Relaxed point defects in ZnNi3 (Pm-3m)

Each is one defect in a periodic cell, named by the atoms that it adds and removes. Nearby atoms may have rearranged, and its site needn't be the most stable one. Unless it was free, the lattice is the bulk crystal's, which may come from another functional.

One interstitial H atom (HNi27Zn9, net moment 12.3 μB), relaxed in r2SCAN with the lattice free:
37
Lattice="10.6139 -3.5386 7.0762 3.5386 -7.0762 10.6139 10.6143 -10.6143 10.6143" pbc="T T T"
Ni 5.304 -3.545 5.301
Ni 5.304 -5.314 7.073
Ni 8.84 -7.081 8.836
Ni 7.073 -5.313 8.834
Ni 10.606 -5.316 8.836
Ni 8.839 -8.855 10.6
Zn 7.076 -7.087 10.601
Zn 10.606 -7.081 10.602
Ni 12.38 -10.656 12.374
Ni 7.078 -8.855 12.372
Ni 10.576 -8.854 12.373
H 12.379 -8.854 12.374
Ni 14.181 -8.853 12.375
Ni 12.379 -12.392 14.143
Zn 10.606 -10.627 14.146
Zn 14.151 -10.626 14.147
Ni 8.841 -8.854 14.147
Ni 12.378 -8.855 14.177
Ni 12.378 -14.127 15.913
Ni 10.604 -12.39 15.914
Ni 14.152 -12.392 15.913
Ni 17.684 -12.395 15.914
Ni 12.377 -10.628 15.914
Ni 15.917 -10.627 15.912
Zn 14.151 -14.156 17.685
Zn 17.686 -14.161 17.681
Ni 12.376 -12.39 17.683
Ni 15.92 -12.394 17.68
Zn 14.145 -10.627 17.677
Ni 15.919 -14.155 19.448
Ni 19.453 -14.163 19.448
Ni 14.148 -15.93 19.45
Ni 15.918 -15.929 21.186
Ni 19.455 -15.93 21.216
Zn 17.69 -14.157 21.217
Ni 19.455 -17.699 22.988
Zn 21.22 -17.696 24.762
